Relaxed surfaces of BiY2S2Na (P-3m1)

Miller indices refer to the conventional cell with roughly a = 4.1 Å, c = 10.2 Å. A slab's termination, or an adsorbate's site, needn't be the most stable one. Unless it was free, the lattice is the bulk crystal's, which may come from another functional.

A (0001) slab (4 Bi, 4 Na, 8 S and 8 Y atoms), relaxed in r2SCAN:
24
Lattice="4.1595 0 0 0 7.2044 0 0 0 35.8812" pbc="T T F"
Na 0 0.043 8.103
S 2.08 6.051 9.376
S 0 2.355 9.466
Y 0 4.752 10.755
Y 2.08 1.232 10.874
Bi 2.08 3.642 12.787
Bi 0 7.162 12.804
Y 0 2.393 14.75
Y 2.08 6.011 14.803
S 2.08 1.216 16.164
S 0 4.785 16.18
Na 0 0.011 17.946
Na 2.08 3.591 17.935
S 0 2.386 19.717
S 2.08 6.022 19.701
Y 2.08 1.209 21.131
Y 0 4.796 21.079
Bi 2.08 3.645 23.077
Bi 0 7.165 23.094
Y 0 2.371 25.007
Y 2.08 6.054 25.126
S 2.08 1.247 26.415
S 0 4.755 26.506
Na 2.08 3.559 27.778

A (0001) slab (2 Bi, 2 Na, 4 S and 4 Y atoms), relaxed in r2SCAN with the first 6 atoms held:
12
Lattice="4.1595 0 0 -2.0797 3.6022 0 0 0 34.1135" pbc="T T F"
Bi 0 0 12.795
Y 0 2.401 14.776
S 2.08 1.201 16.173
Na 0 0 17.941
S 0 2.401 19.708
Y 2.08 1.201 21.105
Na 0 0 7.823
S 0 2.401 9.349
Y 2.08 1.201 10.857
Bi 0 0 23.168
Y 0 2.401 25.414
S 2.08 1.201 26.514

A (01-12) slab (5 Bi, 5 Na, 10 S and 10 Y atoms), relaxed in r2SCAN:
30
Lattice="4.1595 0 0 0 12.5619 0 0 0 27.4087" pbc="T T F"
Bi 0 12.527 7.479
Y 2.08 2.257 7.817
S 0 4.116 7.872
Na 2.08 6.449 7.886
S 0 8.518 7.901
Y 2.08 10.239 8.051
Y 0 4.433 10.587
Na 0 8.386 10.745
S 2.08 10.543 10.734
Bi 2.08 2.102 10.784
S 2.08 6.245 10.81
Y 0 12.36 10.802
Y 2.08 6.458 13.548
S 0 12.551 13.606
Bi 0 4.132 13.704
Na 2.08 10.413 13.704
S 0 8.275 13.803
Y 2.08 1.805 13.86
S 2.08 2.019 16.599
Bi 2.08 6.161 16.624
Y 0 8.465 16.607
S 2.08 10.283 16.675
Na 0 12.439 16.663
Y 0 3.831 16.821
Y 2.08 10.587 19.357
Na 2.08 1.815 19.522
S 0 4.148 19.536
S 0 12.308 19.508
Y 2.08 6.007 19.592
Bi 0 8.299 19.93

A (01-13) slab (10 Bi, 10 Na, 20 S and 20 Y atoms), relaxed in r2SCAN:
60
Lattice="8.319 0 0 -2.0797 14.9225 0 0 0 27.7205" pbc="T T F"
Na 0 3.15 7.801
S 2.029 1.34 8.156
S 6.29 1.34 8.156
Y 6.238 14.418 8.499
Y 2.08 14.517 8.453
Bi 0.027 12.162 8.574
Bi 4.132 12.16 8.572
Y 2.077 10.059 9.627
Y 6.242 10.082 9.607
S -0.006 8.338 9.813
S 4.166 8.354 9.827
Na 2.115 6.398 10.285
Na 6.206 6.404 10.287
S 0 4.135 10.51
S 4.159 4.153 10.61
Y 2.111 2.299 10.716
Y 6.208 2.3 10.716
Bi 4.16 0.047 11.395
Bi 0 0.061 11.407
Y -0.004 12.713 11.862
Y 4.163 12.712 11.859
S 2.079 10.917 12.173
S 6.24 10.914 12.165
Na -0.003 8.768 12.641
Na 4.162 8.777 12.647
Y 0 4.851 13.235
Y 4.16 4.856 13.245
S 2.07 6.683 13.176
S 6.249 6.683 13.178
Bi 2.08 2.609 13.86
Bi 6.239 2.609 13.86
Y 0 0.361 14.475
Y 4.159 0.366 14.485
S 0.01 13.457 14.545
S 4.15 13.457 14.542
Na 2.082 11.371 15.08
Na 6.237 11.363 15.073
S 0.001 9.223 15.548
S 4.159 9.226 15.555
Y 2.084 7.427 15.859
Y 6.235 7.427 15.861
Bi 0 5.17 16.325
Bi 4.16 5.157 16.313
Y 2.049 2.918 17.004
Y 6.27 2.917 17.004
S 0 1.064 17.11
S 4.159 1.082 17.211
Na -0.035 13.742 17.435
Na 4.193 13.735 17.434
S 2.086 11.802 17.908
S 6.233 11.786 17.894
Y 0.003 10.081 18.094
Y 4.157 10.058 18.113
Bi 2.052 7.978 19.147
Bi 6.267 7.98 19.148
Y 4.16 5.722 19.221
Y 0 5.623 19.267
S 2.13 3.878 19.565
S 6.189 3.877 19.564
Na 4.16 2.068 19.919

A (01-11) slab (10 Bi, 10 Na, 20 S and 20 Y atoms), relaxed in r2SCAN:
60
Lattice="8.319 0 0 -2.0797 10.9029 0 0 0 32.2996" pbc="T T F"
Na 0.004 5.294 8.002
S 6.297 7.045 8.386
S 2.022 7.051 8.382
Y 4.161 8.526 8.934
Bi 4.195 0.046 9.015
Bi 8.285 0.067 9.026
Y -0.003 8.667 8.995
Y 2.11 2.08 9.987
Y 6.21 2.126 10.005
S 0.01 3.904 10.479
S 4.149 3.879 10.569
Na 2.124 6.014 10.98
Na 6.194 6.019 10.987
S 4.159 8.153 11.623
S 0 8.172 11.656
Y 2.085 9.875 12.184
Y 6.234 9.877 12.184
Bi 2.074 1.195 12.815
Bi 6.245 1.199 12.819
Y 0.004 3.505 13.221
Y 4.156 3.484 13.24
S 2.078 5.205 13.898
S 6.241 5.201 13.894
Na -0.002 7.281 14.44
Na 4.161 7.276 14.437
S 2.083 9.321 14.951
S 6.236 9.319 14.958
Y 2.081 0.088 15.693
Y 6.238 0.09 15.697
Bi 0.002 2.384 16.131
Bi 4.158 2.376 16.169
Y 2.079 4.673 16.606
Y 6.24 4.67 16.603
S -0.003 6.342 17.348
S 4.163 6.344 17.342
Na 2.082 8.383 17.86
Na 6.237 8.388 17.862
S 0.002 10.459 18.401
S 4.158 10.462 18.405
Y 0.003 1.277 19.06
Y 4.156 1.256 19.079
Bi 2.085 3.566 19.485
Bi 6.234 3.561 19.481
Y -0.005 5.788 20.116
Y 4.164 5.787 20.116
S 2.08 7.491 20.643
S 6.24 7.51 20.677
Na -0.044 9.65 21.319
Na 4.205 9.644 21.313
S 0.01 0.882 21.731
S 4.15 0.857 21.821
Y 6.268 2.634 22.295
Y 2.05 2.68 22.313
Bi -0.035 4.715 23.285
Bi 4.193 4.693 23.273
Y 2.083 6.997 23.305
Y 6.237 7.138 23.365
S 0.058 8.613 23.918
S 4.102 8.619 23.914
Na 2.076 10.37 24.298
